Relaxed structures: Cmc21 Sr2Nb2O7(010) on F-43m AlP(110)

1 cell of Sr2Nb2O7(010) on 1 of AlP(110), with [100] along [1-10]; the film is strained by −2.5% and −4.4% in the plane and +3.2% along its normal. The learned potential PET-MAD placed the film on the substrate, for up to three pairs of terminations. DFT then relaxed up to 6 Å on each side of the interface, with the rest of the substrate held and the rest of the film rigid, and the same atoms of each slab alone.

The interface (10 Al, 8 Nb, 28 O, 10 P and 8 Sr atoms), relaxed in r2SCAN+rVV10:
64
Lattice="3.8633 0 0 0 5.4636 0 0 0 60.48" pbc="T T F"
P 3.858 1.223 7.801
Al 1.927 2.326 8.409
Al 3.863 0.003 9.824
P 1.93 4.099 9.918
P 0 1.342 11.817
Al 1.933 2.717 11.856
Al 0 0 13.764
P 1.932 4.098 13.764
P 0 1.366 15.695
Al 1.932 2.732 15.695
Al 0 0 17.627
P 1.932 4.098 17.627
P 0 1.366 19.559
Al 1.932 2.732 19.559
Al 0 0.016 21.514
P 1.932 4.113 21.462
Al 1.933 2.751 23.377
P 0.001 1.382 23.48
P 1.934 4.066 25.29
Al 0.002 5.325 25.314
O 0.003 0.575 27.05
Sr 1.935 2.107 27.441
O 0.003 3.396 28.1
Nb 0.003 5.048 28.749
O 1.935 5.382 28.982
O 0.003 1.395 30.149
O 0.004 4.263 30.655
Nb 0.003 2.547 31.567
Sr 1.935 5.328 31.779
O 1.935 2.7 31.852
O 0.005 1.169 32.961
O 0.002 3.896 33.364
O 1.934 5.429 34.468
Sr 1.933 2.583 34.551
Nb 0.001 5.276 34.752
O 0.002 1.517 35.694
O 0.002 4.174 36.202
O 1.935 2.619 37.287
Nb 0.002 2.381 37.579
O 0.003 0.881 38.6
Sr 1.935 4.904 38.931
O 0.004 3.507 39.071
O 1.935 0.782 41.003
Sr 0.003 2.18 41.147
O 1.934 3.621 41.466
Nb 1.934 5.117 42.493
O 0.003 5.348 42.786
O 1.932 1.437 43.875
O 1.935 4.247 44.378
Nb 1.934 2.544 45.323
Sr 0.003 5.317 45.518
O 0.003 2.695 45.602
O 1.937 1.169 46.712
O 1.933 3.896 47.115
O 0.003 5.421 48.219
Sr 0.002 2.6 48.304
Nb 1.934 5.309 48.495
O 1.934 1.526 49.425
O 1.934 4.218 49.98
O 0.003 2.516 50.999
Nb 1.936 2.356 51.401
Sr 0.003 4.924 52.017
O 1.935 0.833 52.356
O 1.935 3.599 52.721

The strained slab of Cmc21 Sr2Nb2O7(010) alone (8 Nb, 28 O and 8 Sr atoms), relaxed in r2SCAN+rVV10:
44
Lattice="3.8633 0 0 0 5.4636 0 0 0 38.4" pbc="T T F"
O 0.004 0.878 6.509
O 0.004 3.586 6.887
Sr 1.936 2.217 7.193
Nb 0.004 5.113 7.838
O 1.936 5.268 8.246
O 0.003 1.482 9.269
O 0.004 4.256 9.817
Nb 0.003 2.586 10.749
Sr 1.936 5.341 10.926
O 1.935 2.693 11.024
O 0.005 1.171 12.123
O 0.002 3.898 12.526
O 1.934 5.431 13.63
Sr 1.934 2.585 13.713
Nb 0.002 5.278 13.915
O 0.002 1.519 14.857
O 0.003 4.176 15.365
O 1.935 2.621 16.449
Nb 0.002 2.382 16.741
O 0.003 0.883 17.763
Sr 1.935 4.906 18.094
O 0.004 3.509 18.234
O 1.935 0.784 20.166
Sr 0.003 2.182 20.31
O 1.934 3.623 20.629
Nb 1.934 5.119 21.656
O 0.003 5.349 21.949
O 1.932 1.439 23.038
O 1.935 4.249 23.54
Nb 1.934 2.546 24.486
Sr 0.003 5.319 24.68
O 0.003 2.697 24.764
O 1.937 1.171 25.875
O 1.933 3.898 26.278
O 0.003 5.423 27.381
Sr 0.002 2.602 27.466
Nb 1.935 5.311 27.657
O 1.934 1.528 28.588
O 1.934 4.22 29.143
O 0.003 2.518 30.162
Nb 1.936 2.358 30.563
Sr 0.003 4.926 31.18
O 1.935 0.835 31.519
O 1.935 3.601 31.883
